Relaxed structures: C2/m As2Te3(001) on R-3m RbDyS2(0001)

2 cells of As2Te3(001) on 4 of RbDyS2(0001), with [010] along [11-20]; the film is strained by +0.5% and −4.5% in the plane and +0.9% along its normal. The learned potential PET-MAD placed the film on the substrate, for up to three pairs of terminations. DFT then relaxed up to 6 Å on each side of the interface, with the rest of the substrate held and the rest of the film rigid, and the same atoms of each slab alone.

The interface (24 As, 12 Dy, 12 Rb, 24 S and 36 Te atoms), relaxed in r2SCAN+rVV10:
108
Lattice="-2.0206 3.4999 0 -12.1239 -6.9997 0 0 0 67.2" pbc="T T F"
Rb -10.129 -3.515 7.095
Rb -4.067 -0.015 7.095
S -8.094 -4.671 9.145
S -2.032 -1.171 9.145
S -12.122 -4.662 9.169
S -6.06 -1.163 9.169
Dy -10.126 -5.844 10.648
Dy -8.072 -2.328 10.606
Dy -4.064 -2.344 10.648
Dy -2.01 1.172 10.606
S -10.092 -3.49 12.114
S -6.079 -3.507 12.113
S -4.03 0.01 12.114
S -0.017 -0.007 12.113
Rb -12.124 -4.667 14.424
Rb -8.083 -4.666 14.424
Rb -6.062 -1.167 14.424
Rb -2.021 -1.167 14.424
S -10.103 -5.833 16.757
S -8.083 -2.333 16.757
S -4.041 -2.333 16.757
S -2.021 1.167 16.757
Dy -10.103 -3.5 18.228
Dy -6.062 -3.5 18.228
Dy -4.041 0 18.228
Dy 0 0 18.228
S -12.124 -4.667 19.7
S -8.083 -4.666 19.7
S -6.062 -1.167 19.7
S -2.021 -1.167 19.7
Rb -10.103 -5.833 22.033
Rb -8.083 -2.333 22.033
Rb -4.041 -2.333 22.033
Rb -2.021 1.167 22.033
S -8.066 -0.003 24.338
S -12.12 -6.982 24.366
S -10.114 -3.498 24.358
S -4.031 0.001 24.357
Dy -8.065 -4.65 25.817
Dy -6.062 -1.186 25.835
Dy -4.022 2.341 25.84
Dy -12.15 -4.66 25.869
S -10.107 -5.801 27.291
S -8.067 -2.325 27.276
S -6.052 1.14 27.275
S -2.028 1.166 27.316
Rb -10.094 -3.404 29.349
Rb -4.062 -0.1 29.389
As -8.404 -0.777 31.322
As -1.184 0.814 31.304
Te -6.299 0.439 32.219
Te -11.241 -4.987 32.305
Te -8.279 -3.043 32.824
Te -3.133 2.02 32.763
As -12.984 -3.625 34.242
As -5.945 -1.751 34.21
Te -10.874 -2.336 35.368
Te -3.791 -0.571 35.371
Te -7.839 -0.501 35.892
Te -0.714 1.128 35.936
As -10.703 -4.579 37.092
As -5.652 0.671 37.092
Te -8.482 -3.243 38.563
Te -3.43 2.007 38.563
Te -12.496 -3.256 39.045
Te -5.424 -1.506 39.045
As -10.405 -2.034 40.072
As -3.333 -0.284 40.072
As -12.622 -5.702 41.322
As -7.57 -0.452 41.322
Te -10.542 -4.481 42.367
Te -5.49 0.769 42.367
Te -7.491 -2.753 42.825
Te -2.439 2.496 42.825
As -12.347 -3.171 44.306
As -5.274 -1.421 44.306
Te -10.201 -1.923 45.453
Te -3.128 -0.173 45.453
Te -12.181 -5.433 46.035
Te -7.129 -0.184 46.035
As -10.033 -4.192 47.176
As -4.982 1.058 47.176
Te -7.812 -2.856 48.648
Te -2.76 2.394 48.648
Te -11.827 -2.87 49.13
Te -4.754 -1.12 49.13
As -9.736 -1.647 50.156
As -2.663 0.103 50.156
As -11.952 -5.315 51.406
As -6.9 -0.066 51.406
Te -9.872 -4.094 52.452
Te -4.82 1.156 52.452
Te -6.821 -2.367 52.909
Te -1.769 2.883 52.909
As -11.677 -2.784 54.391
As -4.604 -1.034 54.391
Te -9.498 -1.538 55.511
Te -2.426 0.212 55.511
Te -11.475 -5.008 56.158
Te -6.423 0.242 56.158
As -9.315 -3.764 57.29
As -4.263 1.486 57.29
Te -6.952 -2.406 58.604
Te -1.901 2.844 58.604
Te -10.962 -2.388 59.296
Te -3.889 -0.638 59.296
As -8.819 -1.151 60.082
As -1.747 0.599 60.082

The strained slab of C2/m As2Te3(001) alone (24 As and 36 Te atoms), relaxed in r2SCAN+rVV10:
60
Lattice="-2.0206 3.4999 0 -12.1239 -6.9997 0 0 0 43.2" pbc="T T F"
As -8.348 -0.867 7.292
As -1.275 0.883 7.291
Te -11.259 -4.876 8.074
Te -6.206 0.373 8.074
Te -8.19 -3.108 8.801
Te -3.138 2.141 8.801
As -12.919 -3.508 10.048
As -5.845 -1.76 10.048
Te -10.797 -2.286 11.236
Te -3.725 -0.535 11.236
Te -12.781 -5.757 11.763
Te -7.729 -0.509 11.763
As -10.627 -4.533 12.948
As -5.576 0.717 12.948
Te -8.406 -3.197 14.42
Te -3.354 2.053 14.42
Te -12.421 -3.21 14.902
Te -5.348 -1.46 14.902
As -10.329 -1.988 15.928
As -3.257 -0.238 15.928
As -12.546 -5.656 17.178
As -7.494 -0.406 17.178
Te -10.466 -4.435 18.224
Te -5.414 0.815 18.224
Te -7.415 -2.707 18.681
Te -2.363 2.543 18.681
As -12.271 -3.125 20.163
As -5.198 -1.375 20.163
Te -10.125 -1.877 21.31
Te -3.052 -0.127 21.31
Te -12.105 -5.387 21.891
Te -7.053 -0.137 21.891
As -9.957 -4.146 23.033
As -4.906 1.104 23.033
Te -7.736 -2.81 24.505
Te -2.684 2.44 24.505
Te -11.751 -2.823 24.987
Te -4.678 -1.073 24.987
As -9.659 -1.601 26.013
As -2.587 0.149 26.013
As -11.876 -5.269 27.263
As -6.824 -0.019 27.263
Te -9.796 -4.048 28.309
Te -4.744 1.202 28.309
Te -6.745 -2.32 28.766
Te -1.693 2.929 28.766
As -11.601 -2.738 30.247
As -4.528 -0.988 30.247
Te -9.422 -1.492 31.368
Te -2.35 0.258 31.368
Te -11.399 -4.962 32.015
Te -6.347 0.288 32.015
As -9.239 -3.718 33.147
As -4.187 1.532 33.147
Te -6.876 -2.36 34.461
Te -1.825 2.89 34.461
Te -10.886 -2.342 35.153
Te -3.813 -0.592 35.153
As -8.743 -1.105 35.938
As -1.671 0.645 35.938
